Relaxed point defects in Cu3PSSe3 (Pmn21)

Each is one defect in a periodic cell, named by the atoms that it adds and removes. Nearby atoms may have rearranged, and its site needn't be the most stable one. Unless it was free, the lattice is the bulk crystal's, which may come from another functional.

Cu in place of one S atom (Cu25P8S7Se24, charge +1), loosely relaxed in r2SCAN:
64
Lattice="7.5975 6.5237 -6.2979 7.5975 -6.5237 -6.2979 -7.5975 6.5237 -6.2979" pbc="T T T"
Se 5.807 4.345 -16.397
Se 9.388 4.342 -16.395
P 7.598 5.57 -15.658
Cu 3.831 5.441 -15.575
Se 7.597 5.132 -13.39
Se 2.009 2.241 -13.279
Se 5.624 2.159 -13.266
Se 9.571 2.158 -13.267
S 3.837 5.648 -13.316
Se 1.98 8.684 -13.281
P 3.798 1.045 -12.555
P 11.399 1.044 -12.556
Cu 2.036 4.553 -12.567
P 3.791 7.562 -12.541
Cu 2.02 10.969 -12.455
Cu 7.597 1.005 -12.406
Cu 5.523 4.44 -12.445
Cu 9.67 4.437 -12.443
Cu -0.001 7.528 -12.407
Se 3.766 1.09 -10.277
Se 11.431 1.093 -10.277
Se 3.81 7.705 -10.28
Se -1.826 4.433 -10.209
Se 1.823 4.436 -10.207
Se 5.763 -2.196 -10.142
Se 9.432 -2.194 -10.137
S 7.597 0.869 -10.145
Se 5.738 4.29 -10.091
Se 9.455 4.289 -10.088
S -0.003 7.448 -10.138
P 7.597 -1.076 -9.418
Cu 5.78 1.976 -9.353
Cu 9.415 1.973 -9.357
P 7.597 5.37 -9.381
P -0.001 5.512 -9.404
Cu 3.768 -1.088 -9.277
Cu -2.092 2.341 -9.252
Cu 2.103 2.346 -9.251
Cu -3.797 5.528 -9.261
Cu 3.796 5.532 -9.262
Cu -1.794 8.57 -9.347
Cu 1.788 8.566 -9.348
Cu 0.007 1.103 -8.516
Se 7.598 -1.167 -7.163
Se 7.599 5.296 -7.11
Se 0.001 5.355 -7.148
Se 5.589 -4.28 -6.979
S 3.756 -0.876 -7.019
Se 5.616 2.161 -6.979
S -3.83 5.626 -6.996
S 3.829 5.626 -6.996
Se -1.905 2.17 -6.944
Se 1.906 2.171 -6.944
Cu 7.597 -5.432 -6.792
Cu 5.56 -1.964 -6.27
P 3.806 1.038 -6.243
Cu 5.579 4.45 -6.159
Cu -2.018 4.52 -6.214
Cu 2.019 4.517 -6.21
Cu -0.002 0.762 -6.054
Se 3.787 1.179 -3.982
S -0.001 0.806 -3.819
Cu -1.745 2.031 -3.054
Cu 1.745 2.03 -3.057

Cu in place of one S atom (Cu25P8S7Se24, charge -1), loosely relaxed in r2SCAN:
64
Lattice="7.5975 6.5237 -6.2979 7.5975 -6.5237 -6.2979 -7.5975 6.5237 -6.2979" pbc="T T T"
Se 5.795 4.349 -16.416
Se 9.4 4.347 -16.416
P 7.599 5.528 -15.644
Cu 3.811 5.43 -15.535
Se 7.598 4.902 -13.423
Se 2.043 2.256 -13.279
S 3.819 5.747 -13.292
Se 5.588 2.216 -13.229
Se 9.607 2.215 -13.233
Se 1.745 8.653 -13.244
Cu 2.059 4.614 -12.569
P 3.755 7.748 -12.582
P 3.806 1.011 -12.538
P 11.39 1.011 -12.538
Cu 2 10.945 -12.489
Cu 7.596 1.131 -12.425
Cu 5.483 4.571 -12.395
Cu 9.712 4.565 -12.396
Cu -0.001 7.322 -12.342
Se 3.763 1.076 -10.252
Se 11.428 1.08 -10.251
Se 3.792 7.7 -10.273
Se 5.761 -2.22 -10.174
Se 9.435 -2.219 -10.17
S 7.594 0.848 -10.168
Se -1.822 4.461 -10.212
Se 1.821 4.462 -10.212
Se 5.741 4.292 -10.059
Se 9.454 4.292 -10.057
S -0.001 7.469 -10.101
P 7.598 -1.103 -9.464
P 7.598 5.377 -9.353
P 0.001 5.539 -9.379
Cu 5.798 1.958 -9.32
Cu 9.389 1.955 -9.322
Cu -2.051 2.345 -9.306
Cu 2.054 2.347 -9.303
Cu -1.807 8.6 -9.314
Cu 1.807 8.598 -9.317
Cu 3.79 -1.1 -9.238
Cu -3.783 5.542 -9.229
Cu 3.784 5.543 -9.228
Cu 0.002 1.064 -8.581
Se 7.598 -1.296 -7.191
Se 7.6 5.382 -7.089
Se 0.001 5.495 -7.14
Se 5.555 -4.265 -6.975
S 3.776 -0.778 -6.995
Se -1.61 2.117 -7.031
Se 1.614 2.118 -7.028
S -3.792 5.565 -6.97
S 3.793 5.565 -6.969
Cu 7.597 -5.337 -6.883
Se 5.85 2.131 -6.944
Cu 5.538 -1.902 -6.269
P 3.843 1.223 -6.284
Cu -1.939 4.427 -6.27
Cu 1.939 4.427 -6.267
Cu 5.601 4.426 -6.191
Cu 0 0.482 -6.048
Se 3.807 1.177 -3.975
S -0.002 0.784 -3.842
Cu -1.751 2.016 -3.06
Cu 1.749 2.012 -3.065

Cu in place of one S atom (Cu25P8S7Se24, charge -3), loosely relaxed in r2SCAN:
64
Lattice="7.5975 6.5237 -6.2979 7.5975 -6.5237 -6.2979 -7.5975 6.5237 -6.2979" pbc="T T T"
Se 5.825 4.284 -16.399
Se 9.369 4.282 -16.399
Cu 3.793 5.312 -15.609
P 7.598 5.503 -15.615
Se 7.598 4.871 -13.389
S 3.819 5.786 -13.373
Se 1.717 8.653 -13.266
Se 5.586 2.203 -13.214
Se 9.612 2.203 -13.217
Se 2.05 2.268 -13.236
P 3.757 7.782 -12.666
P 3.805 1.004 -12.504
P 11.392 1.005 -12.503
Cu 2.105 4.661 -12.512
Cu 1.951 10.939 -12.482
Cu 7.599 1.115 -12.386
Cu 5.436 4.598 -12.4
Cu 9.765 4.593 -12.405
Cu -0.007 7.295 -12.322
Se 3.827 7.923 -10.323
Se 5.815 -2.267 -10.152
Se 3.76 0.98 -10.241
Se 11.432 0.983 -10.239
Se -2.153 4.523 -10.163
Se 2.155 4.524 -10.163
Se 9.38 -2.264 -10.148
S 7.595 0.925 -10.13
Se 5.402 4.355 -10.062
Se 9.788 4.356 -10.066
S -0.002 7.352 -10.093
P 7.597 5.111 -9.473
P 0.001 5.338 -9.457
P 7.597 -1.059 -9.423
Cu 5.742 2.046 -9.361
Cu 9.447 2.048 -9.363
Cu 3.806 -1.216 -9.315
Cu -2.141 2.365 -9.297
Cu 2.146 2.368 -9.292
Cu -1.764 8.488 -9.284
Cu 1.763 8.485 -9.286
Cu -3.814 5.88 -9.127
Cu 3.813 5.888 -9.127
Cu 0.002 1.064 -8.619
Se 7.599 5.368 -7.168
Se 0.004 5.508 -7.159
Cu 7.6 -5.345 -7.095
Se 7.598 -1.331 -7.128
S 3.78 -0.739 -7.079
Se -1.573 2.133 -7.053
Se 1.578 2.13 -7.049
Se 5.872 2.133 -6.966
Se 5.551 -4.256 -6.932
S -3.803 5.57 -6.921
S 3.804 5.572 -6.92
P 3.838 1.254 -6.364
Cu -1.9 4.437 -6.253
Cu 1.906 4.433 -6.25
Cu 5.495 -1.859 -6.213
Cu 5.647 4.42 -6.183
Cu -0.009 0.464 -6.067
Se 3.771 1.395 -4.022
S -0.003 0.625 -3.861
Cu -1.637 1.89 -2.98
Cu 1.636 1.887 -2.986

Cu in place of one Se atom (Cu25P8S8Se23, charge +1), relaxed in r2SCAN:
64
Lattice="7.5975 6.5237 -6.2979 7.5975 -6.5237 -6.2979 -7.5975 6.5237 -6.2979" pbc="T T T"
Se 5.759 4.322 -16.415
Se 9.434 4.371 -16.419
P 7.58 5.442 -15.689
Cu 3.784 5.5 -15.546
Se 7.612 5.363 -13.429
Se 5.636 2.156 -13.287
Se 9.54 2.199 -13.283
S 3.855 5.663 -13.274
Se 1.947 8.712 -13.275
Se 1.898 2.16 -13.231
Cu 2.102 4.432 -12.774
P 3.796 1.079 -12.555
P 11.37 1.089 -12.556
P 3.786 7.619 -12.558
Cu 5.619 4.446 -12.527
Cu 9.631 4.498 -12.494
Cu 2.035 11.02 -12.502
Cu -0.088 0.972 -12.406
Cu 7.622 0.952 -12.439
Cu -0.023 7.528 -12.397
Se 11.382 1.145 -10.288
Se 3.828 1.292 -10.271
Se 3.717 7.681 -10.275
S 7.619 0.857 -10.168
Se 5.772 4.296 -10.156
S -0.001 7.352 -10.152
Se 5.71 -2.158 -10.129
Se 9.415 -2.195 -10.138
S -0.06 0.88 -10.145
Cu 1.958 4.241 -10.136
Se -1.811 4.344 -10.143
Se 9.441 4.342 -10.116
P 0.133 5.359 -9.473
P 7.585 -1.082 -9.406
Cu 9.381 2.035 -9.358
Cu -1.819 2.074 -9.378
P 7.604 5.466 -9.39
Cu -1.764 8.514 -9.361
Cu 1.697 8.593 -9.366
Cu 3.769 -0.908 -9.277
Cu 1.801 1.751 -9.277
Cu 5.906 2.023 -9.33
Cu -3.769 5.522 -9.293
Cu 4.049 5.612 -9.236
Se -0.007 5.32 -7.201
Se 7.58 -1.161 -7.14
Se 7.6 5.338 -7.135
Se 5.605 -4.336 -6.987
S 3.795 -0.85 -6.996
Se -1.974 2.195 -6.975
Se 1.941 2.209 -6.978
Se 5.628 2.197 -6.967
S -3.803 5.673 -7.007
S 3.792 5.657 -7.011
Cu 5.561 -2.027 -6.203
P 3.797 1.085 -6.245
Cu -2.035 4.501 -6.207
Cu 2 4.52 -6.234
Cu 5.566 4.501 -6.196
Cu -0.019 1.01 -6.097
Se 3.775 1.193 -3.981
S -0.041 0.887 -3.831
Cu -1.856 2.037 -3.074
Cu 1.74 2.041 -3.038

Cu in place of one Se atom (Cu25P8S8Se23, charge -1), loosely relaxed in r2SCAN:
64
Lattice="7.5975 6.5237 -6.2979 7.5975 -6.5237 -6.2979 -7.5975 6.5237 -6.2979" pbc="T T T"
Se 5.759 4.332 -16.447
Se 9.435 4.332 -16.446
P 7.598 5.455 -15.728
Cu 3.809 5.516 -15.542
Se 7.601 5.295 -13.452
Se 1.965 2.118 -13.307
Se 5.641 2.161 -13.278
Se 9.554 2.153 -13.283
S 3.775 5.627 -13.29
Se 1.87 8.659 -13.258
Cu 2.019 4.423 -12.593
P 3.777 7.619 -12.596
Cu -0.002 0.947 -12.455
P 3.795 1.057 -12.51
P 11.403 1.055 -12.51
Cu 5.559 4.493 -12.508
Cu 9.641 4.478 -12.511
Cu 2.084 10.97 -12.549
Cu 0.001 7.461 -12.359
Cu 7.598 1.318 -12.276
Se 3.762 7.693 -10.31
S 0.001 0.856 -10.2
Se 3.749 1.176 -10.24
Se 11.447 1.176 -10.241
Se -1.838 4.395 -10.236
Se 1.839 4.398 -10.236
Se 5.756 -2.202 -10.08
Se 9.439 -2.201 -10.079
S 7.595 0.879 -10.107
Se 5.749 4.332 -10.124
Se 9.447 4.33 -10.125
S -0.002 7.389 -10.109
P 7.597 -1.074 -9.389
Cu -1.662 2.161 -9.371
Cu 1.663 2.163 -9.373
P 7.599 5.413 -9.391
Cu -1.757 8.571 -9.367
Cu 1.757 8.569 -9.372
Cu 5.793 2.024 -9.339
Cu 9.4 2.019 -9.341
P 0 5.431 -9.326
Cu -3.773 5.528 -9.282
Cu 3.774 5.527 -9.28
Cu 3.789 -1.007 -9.245
Cu -0.004 4.095 -7.561
Se 7.599 -1.206 -7.135
Se 7.598 5.293 -7.13
Se 5.632 -4.401 -7.006
S 3.819 -0.897 -6.994
Se 5.728 2.133 -6.958
Se -1.654 2.339 -7.004
Se 1.639 2.344 -7.006
S -3.741 5.638 -7.015
S 3.741 5.635 -7.013
Cu 5.577 -2.091 -6.294
P 3.818 1.095 -6.3
Cu 5.515 4.445 -6.251
Cu 2.135 4.45 -6.103
Cu -2.139 4.45 -6.102
Cu -0.006 0.852 -6.044
Se 3.837 1.17 -4.013
S 0 0.836 -3.82
Cu -1.807 1.982 -3.094
Cu 1.809 1.981 -3.097

Cu in place of one Se atom (Cu25P8S8Se23, charge -3), loosely relaxed in r2SCAN:
64
Lattice="7.5975 6.5237 -6.2979 7.5975 -6.5237 -6.2979 -7.5975 6.5237 -6.2979" pbc="T T T"
Se 5.529 4.381 -16.447
Se 9.665 4.382 -16.447
P 7.598 5.34 -15.818
Cu 3.851 5.753 -15.438
Se 7.6 5.308 -13.48
Se 1.96 2.135 -13.322
Se 9.552 2.148 -13.314
Se 5.644 2.152 -13.31
S 3.789 5.614 -13.229
Se 1.868 8.637 -13.24
Cu 1.978 4.437 -12.585
P 3.781 7.6 -12.559
Cu 0 0.939 -12.465
P 3.788 1.058 -12.535
P 11.409 1.056 -12.536
Cu 5.605 4.464 -12.503
Cu 9.592 4.454 -12.502
Cu 2.136 10.957 -12.544
Cu 0.002 7.428 -12.358
Cu 7.6 1.343 -12.252
Se 3.765 7.588 -10.287
S 0 0.81 -10.216
Se 3.718 1.317 -10.212
Se 11.479 1.316 -10.215
Se -1.797 4.387 -10.232
Se 1.798 4.389 -10.23
Se 5.434 -2.161 -10.069
Se 9.76 -2.16 -10.068
S 7.594 0.818 -10.108
Se 5.793 4.28 -10.118
Se 9.403 4.278 -10.116
S -0.001 7.444 -10.103
P 7.598 -1.25 -9.544
Cu -1.59 2.147 -9.353
Cu 1.591 2.146 -9.355
Cu -3.798 5.4 -9.358
Cu 3.8 5.401 -9.354
P 7.598 5.434 -9.367
Cu -1.79 8.64 -9.425
Cu 1.79 8.64 -9.43
Cu 5.806 1.923 -9.302
Cu 9.388 1.915 -9.309
P 0 5.471 -9.295
Cu 3.745 -0.77 -9.14
Cu -0.007 4.151 -7.502
Se 7.598 -1.213 -7.217
Se 7.601 5.27 -7.1
S -3.762 5.66 -7.099
S 3.762 5.656 -7.095
Se 5.637 -4.388 -7.021
Se -1.62 2.35 -6.996
Se 1.601 2.358 -6.999
S 3.807 -0.912 -6.931
Se 5.73 2.113 -6.936
Cu 5.618 -2.084 -6.288
P 3.814 1.076 -6.263
Cu 5.468 4.437 -6.245
Cu -2.304 4.394 -6.09
Cu 2.298 4.395 -6.091
Cu -0.004 0.832 -6.001
Se 3.836 1.064 -3.989
S 0 0.887 -3.784
Cu -1.836 2.062 -3.132
Cu 1.839 2.06 -3.136

Cu in place of one P atom (Cu25P7S8Se24, charge -4, atomic moments summing to 1.7 μB), loosely relaxed in r2SCAN:
64
Lattice="7.5975 6.5237 -6.2979 7.5975 -6.5237 -6.2979 -7.5975 6.5237 -6.2979" pbc="T T T"
Se 5.448 4.428 -16.449
Se 9.749 4.42 -16.446
P 7.599 5.312 -15.825
Cu 3.757 5.74 -15.455
Se 7.6 5.368 -13.488
Se 1.957 2.151 -13.311
Se 5.655 2.154 -13.323
Se 9.542 2.154 -13.324
Se 2.01 8.698 -13.314
S 3.796 5.627 -13.246
P 3.81 1.051 -12.59
P 11.387 1.05 -12.591
Cu 2.005 4.433 -12.451
Cu 5.623 4.444 -12.54
Cu 9.576 4.443 -12.538
P 3.818 7.569 -12.523
Cu 2.117 11.012 -12.517
Cu 7.599 0.913 -12.387
Cu -0.002 0.963 -12.384
Cu -0.004 7.601 -12.428
Se 3.805 1.264 -10.292
Se 11.392 1.266 -10.294
Se 3.787 7.596 -10.271
S -0.004 7.633 -10.217
Se 5.541 -2.161 -10.066
Se 9.653 -2.161 -10.065
S 0.001 0.846 -10.123
S 7.595 0.806 -10.11
Se -1.845 4.295 -10.122
Se 1.847 4.296 -10.121
Se 5.788 4.323 -10.14
Se 9.409 4.322 -10.137
P 7.599 -1.209 -9.413
Cu -1.738 2.047 -9.37
Cu 1.74 2.047 -9.374
Cu 5.851 1.99 -9.373
Cu 9.343 1.985 -9.379
Cu -3.78 5.38 -9.359
Cu 3.783 5.379 -9.359
P 7.599 5.466 -9.392
Cu -1.793 8.69 -9.444
Cu 1.788 8.68 -9.445
Cu 0 5.612 -9.331
Cu 3.839 -0.786 -9.156
Se 7.601 -1.156 -7.11
Se 7.6 5.3 -7.105
S -3.747 5.655 -7.078
S 3.746 5.654 -7.079
Se 5.64 -4.371 -7.011
Se -1.957 2.188 -6.967
Se 1.957 2.185 -6.97
Se 5.584 2.179 -7.013
Se 0.001 5.266 -7.002
S 3.804 -0.895 -6.947
Cu 5.598 -2.085 -6.154
P 3.78 1.047 -6.225
Cu 5.487 4.501 -6.221
Cu -0.001 1.009 -6.106
Cu -2.028 4.486 -6.132
Cu 2.027 4.481 -6.134
Se 3.812 1.073 -3.972
S -0.002 0.914 -3.834
Cu -1.821 2.068 -3.107
Cu 1.819 2.065 -3.111

Cu in place of one P atom (Cu25P7S8Se24, charge -2, atomic moments summing to 1.7 μB), loosely relaxed in r2SCAN:
64
Lattice="7.5975 6.5237 -6.2979 7.5975 -6.5237 -6.2979 -7.5975 6.5237 -6.2979" pbc="T T T"
Se 5.755 4.386 -16.445
Se 9.44 4.386 -16.445
P 7.598 5.497 -15.729
Cu 3.797 5.511 -15.546
Se 7.599 5.366 -13.461
Se 1.967 2.148 -13.297
Se 5.651 2.151 -13.298
Se 9.546 2.15 -13.3
S 3.794 5.643 -13.292
Se 2.005 8.717 -13.328
P 3.809 1.049 -12.56
P 11.389 1.048 -12.56
P 3.814 7.589 -12.555
Cu 2.051 4.437 -12.462
Cu 5.583 4.459 -12.543
Cu 9.613 4.454 -12.541
Cu -0.001 7.615 -12.477
Cu 2.05 11.014 -12.533
Cu 7.599 0.907 -12.38
Cu 0 1.004 -12.388
Se 3.816 1.132 -10.287
Se 11.38 1.133 -10.288
S -0.001 7.541 -10.275
Se 3.766 7.693 -10.28
S 0 0.945 -10.116
S 7.595 0.852 -10.105
Se -1.906 4.331 -10.14
Se 1.906 4.331 -10.139
Se 5.751 4.355 -10.148
Se 9.444 4.355 -10.146
Se 5.753 -2.217 -10.046
Se 9.442 -2.218 -10.043
Cu -1.812 2.096 -9.389
Cu 1.812 2.096 -9.391
Cu 5.816 2.056 -9.399
Cu 9.376 2.053 -9.403
P 7.598 5.445 -9.425
Cu 0 5.549 -9.351
Cu -1.726 8.601 -9.398
Cu 1.725 8.6 -9.398
P 7.598 -1.088 -9.329
Cu -3.78 5.482 -9.294
Cu 3.78 5.482 -9.294
Cu 3.801 -1.014 -9.248
Se 7.598 -1.168 -7.071
Se 7.6 5.35 -7.15
Se 5.631 -4.374 -6.998
S 3.801 -0.88 -6.995
Se -1.965 2.213 -6.98
Se 1.966 2.212 -6.982
Se 5.592 2.197 -7.026
Se 0.003 5.273 -7.027
S -3.757 5.639 -7.009
S 3.759 5.638 -7.009
P 3.784 1.065 -6.257
Cu 5.545 -2.082 -6.165
Cu 0 1.033 -6.163
Cu 5.554 4.497 -6.234
Cu -1.99 4.495 -6.109
Cu 1.994 4.492 -6.107
Se 3.831 1.169 -3.981
S -0.001 0.863 -3.879
Cu -1.798 1.973 -3.073
Cu 1.798 1.969 -3.074

Cu in place of one P atom (Cu25P7S8Se24, charge -3, atomic moments summing to 0.9 μB), loosely relaxed in r2SCAN:
64
Lattice="7.5975 6.5237 -6.2979 7.5975 -6.5237 -6.2979 -7.5975 6.5237 -6.2979" pbc="T T T"
Se 5.711 4.427 -16.465
Se 9.485 4.422 -16.463
P 7.6 5.468 -15.742
Cu 3.798 5.578 -15.525
Se 7.602 5.364 -13.456
Se 1.962 2.128 -13.294
Se 9.543 2.148 -13.302
Se 5.655 2.151 -13.297
S 3.785 5.63 -13.283
Se 2.002 8.697 -13.313
P 3.815 1.04 -12.566
P 11.383 1.039 -12.566
Cu 2.083 10.995 -12.552
Cu 2.036 4.424 -12.458
Cu 5.59 4.444 -12.546
Cu 9.612 4.437 -12.545
P 3.822 7.576 -12.541
Cu 0 0.94 -12.391
Cu 7.599 0.897 -12.373
Cu -0.015 7.61 -12.415
Se 3.829 1.165 -10.294
Se 11.367 1.167 -10.294
Se 3.766 7.669 -10.265
Se 5.748 4.365 -10.151
S -0.007 7.628 -10.208
Se 5.724 -2.205 -10.054
Se 9.471 -2.202 -10.052
S 0 0.915 -10.118
S 7.598 0.858 -10.091
Se -1.851 4.295 -10.143
Se 1.854 4.296 -10.143
Se 9.449 4.364 -10.15
Cu -1.792 2.079 -9.392
Cu 1.793 2.079 -9.395
Cu 5.827 2.076 -9.389
Cu 9.369 2.075 -9.387
P 7.599 5.445 -9.418
Cu 0.001 5.586 -9.434
Cu -1.764 8.674 -9.389
Cu 1.757 8.661 -9.395
P 7.598 -1.098 -9.332
Cu -3.735 5.438 -9.307
Cu 3.739 5.438 -9.306
Cu 3.802 -0.947 -9.227
Se 7.599 -1.158 -7.064
Se 0.002 5.312 -7.096
Se 7.6 5.302 -7.14
Se 5.637 -4.396 -6.993
S 3.814 -0.894 -6.985
Se -1.951 2.209 -6.982
Se 1.948 2.21 -6.983
Se 5.587 2.177 -7.018
S -3.728 5.629 -7.022
S 3.732 5.627 -7.021
Cu 5.52 4.473 -6.253
Cu 5.567 -2.097 -6.16
P 3.773 1.052 -6.243
Cu -0.001 1.026 -6.127
Cu -1.953 4.473 -6.138
Cu 1.955 4.471 -6.137
Se 3.832 1.146 -3.966
S -0.001 0.866 -3.861
Cu -1.806 2.015 -3.074
Cu 1.805 2.016 -3.076

Cu in place of one P atom (Cu25P7S8Se24, charge -5, atomic moments summing to 0.9 μB), relaxed in r2SCAN:
64
Lattice="7.5975 6.5237 -6.2979 7.5975 -6.5237 -6.2979 -7.5975 6.5237 -6.2979" pbc="T T T"
Se 5.39 4.429 -16.438
Se 9.808 4.427 -16.439
P 7.598 5.25 -15.859
Cu 3.768 5.821 -15.456
Se 7.598 5.345 -13.507
Se 1.961 2.121 -13.312
Se 5.654 2.159 -13.308
Se 9.542 2.158 -13.308
Se 2.007 8.691 -13.29
S 3.779 5.628 -13.247
P 3.82 1.023 -12.593
P 11.375 1.021 -12.593
Cu 1.997 4.42 -12.456
Cu 9.585 4.448 -12.541
Cu 5.613 4.451 -12.542
P 3.828 7.568 -12.523
Cu 2.133 11.023 -12.503
Cu -0.002 0.921 -12.381
Cu 7.597 0.891 -12.389
Cu -0.004 7.597 -12.401
Se 3.8 1.329 -10.301
Se 11.4 1.331 -10.301
Se 3.777 7.576 -10.272
S -0.001 7.725 -10.189
S 0.001 0.799 -10.113
S 7.596 0.816 -10.108
Se -1.804 4.285 -10.128
Se 1.81 4.282 -10.127
Se 5.804 4.317 -10.14
Se 9.392 4.316 -10.141
Se 5.493 -2.154 -10.046
Se 9.7 -2.15 -10.045
P 7.598 -1.218 -9.44
Cu 1.707 2.049 -9.363
Cu -1.702 2.052 -9.362
Cu -3.758 5.34 -9.386
Cu 3.76 5.342 -9.384
P 7.6 5.484 -9.386
Cu 0.007 5.662 -9.411
Cu -1.823 8.704 -9.404
Cu 1.82 8.705 -9.404
Cu 5.85 1.97 -9.342
Cu 9.347 1.965 -9.348
Cu 3.83 -0.703 -9.158
Se 7.597 -1.163 -7.124
Se 7.599 5.262 -7.08
S -3.73 5.629 -7.106
S 3.73 5.628 -7.105
Se 5.636 -4.404 -7.014
S 3.819 -0.896 -6.95
Se -1.953 2.208 -6.965
Se 1.951 2.208 -6.964
Se 5.587 2.169 -6.989
Se 0.001 5.267 -7.047
Cu 5.6 -2.104 -6.159
Cu -0.002 1 -6.153
P 3.768 1.044 -6.225
Cu 5.472 4.506 -6.207
Cu -2.008 4.511 -6.114
Cu 2.007 4.509 -6.111
Se 3.819 1.052 -3.973
S 0 0.927 -3.868
Cu -1.829 2.062 -3.111
Cu 1.827 2.063 -3.112

Cu in place of one P atom (Cu25P7S8Se24, charge -1, atomic moments summing to 0.8 μB), loosely relaxed in r2SCAN:
64
Lattice="7.5975 6.5237 -6.2979 7.5975 -6.5237 -6.2979 -7.5975 6.5237 -6.2979" pbc="T T T"
Se 5.757 4.386 -16.447
Se 9.438 4.386 -16.447
P 7.598 5.497 -15.724
Cu 3.794 5.509 -15.545
Se 7.598 5.363 -13.455
Se 1.97 2.149 -13.294
Se 5.655 2.161 -13.297
Se 9.542 2.16 -13.298
S 3.782 5.642 -13.287
Se 1.997 8.72 -13.324
P 3.815 1.051 -12.562
P 11.384 1.05 -12.563
P 3.805 7.59 -12.558
Cu 2.031 4.444 -12.456
Cu 5.579 4.471 -12.542
Cu 9.616 4.468 -12.541
Cu -0.002 7.621 -12.474
Cu 2.056 11.019 -12.54
Cu 7.599 0.92 -12.383
Cu 0.001 1.007 -12.387
Se 3.824 1.133 -10.283
Se 11.371 1.133 -10.284
S 0.001 7.52 -10.274
Se 3.757 7.689 -10.276
S 7.596 0.849 -10.102
S 0 0.944 -10.113
Se -1.886 4.323 -10.137
Se 1.885 4.324 -10.135
Se 5.75 4.354 -10.148
Se 9.445 4.353 -10.146
Se 5.754 -2.22 -10.045
Se 9.441 -2.22 -10.042
Cu -1.825 2.087 -9.401
Cu 1.826 2.087 -9.403
Cu 5.823 2.056 -9.399
Cu 9.37 2.054 -9.401
P 7.598 5.459 -9.416
Cu -1.715 8.598 -9.399
Cu 1.716 8.597 -9.4
P 7.597 -1.093 -9.335
Cu -3.78 5.476 -9.313
Cu -0.001 5.541 -9.335
Cu 3.78 5.475 -9.313
Cu 3.804 -1.015 -9.248
Se 7.597 -1.167 -7.073
Se 7.601 5.353 -7.143
Se 5.629 -4.374 -6.996
S 3.811 -0.88 -6.99
Se -1.967 2.204 -6.982
Se 1.968 2.204 -6.982
Se 5.599 2.2 -7.024
Se 0.003 5.287 -7.016
S -3.75 5.638 -7.019
S 3.753 5.637 -7.018
P 3.793 1.067 -6.259
Cu 5.561 -2.075 -6.159
Cu 0.001 1.032 -6.163
Cu 5.548 4.502 -6.24
Cu -1.997 4.489 -6.116
Cu 2.002 4.488 -6.112
Se 3.842 1.165 -3.976
S 0 0.873 -3.878
Cu -1.807 1.969 -3.073
Cu 1.808 1.966 -3.072

P in place of one Cu atom (Cu23P9S8Se24, charge +2), relaxed in r2SCAN:
64
Lattice="7.5975 6.5237 -6.2979 7.5975 -6.5237 -6.2979 -7.5975 6.5237 -6.2979" pbc="T T T"
Se 5.729 4.325 -16.383
Se 9.465 4.322 -16.382
P 7.598 5.315 -15.651
Cu 3.757 5.531 -15.547
Se 2.209 2.198 -13.366
Se 7.597 5.335 -13.407
Se 5.746 2.175 -13.259
Se 9.445 2.174 -13.258
S 3.779 5.661 -13.287
Se 1.929 8.734 -13.271
P 11.244 1.028 -12.554
P 3.776 7.613 -12.561
P 3.953 1.026 -12.549
Cu 2.013 4.473 -12.508
Cu 5.556 4.494 -12.488
Cu 9.638 4.496 -12.484
Cu 2.02 11.055 -12.455
Cu 7.595 0.914 -12.393
P 0.005 1.25 -12.364
Cu -0.004 7.495 -12.438
Se 3.837 1.165 -10.293
Se 11.359 1.165 -10.298
Se 3.778 7.685 -10.302
S 0 0.853 -10.181
S -0.001 7.379 -10.166
Se 5.764 -2.19 -10.146
Se 9.432 -2.194 -10.142
S 7.597 0.84 -10.134
Se -1.842 4.338 -10.143
Se 1.84 4.341 -10.143
Se 5.772 4.352 -10.087
Se 9.42 4.351 -10.081
P 7.595 5.525 -9.477
P 7.599 -1.097 -9.395
Cu -1.777 2.027 -9.429
Cu 1.777 2.026 -9.433
P 0 5.441 -9.416
Cu 5.841 2.029 -9.339
Cu 9.359 2.024 -9.342
Cu -3.797 5.523 -9.262
Cu 3.799 5.519 -9.253
Cu -1.762 8.547 -9.35
Cu 1.76 8.544 -9.347
Cu 3.837 -0.995 -9.249
Se 0.002 5.301 -7.156
Se 5.383 -4.32 -7.074
Se 7.594 -1.219 -7.134
S 3.815 -0.856 -6.991
Se -1.97 2.156 -7.035
Se 1.968 2.155 -7.039
Se 5.663 2.216 -6.972
S -3.752 5.621 -6.997
S 3.761 5.616 -6.988
Se 7.613 5.586 -6.933
P 3.819 1.094 -6.259
Cu 5.576 -2.044 -6.209
Cu -0.001 1.033 -6.185
Cu -1.994 4.436 -6.226
Cu 1.998 4.431 -6.223
Cu 5.61 4.551 -6.158
Se 3.813 1.17 -3.999
S -0.005 0.927 -3.907
Cu -1.792 2.036 -3.122
Cu 1.78 2.028 -3.111
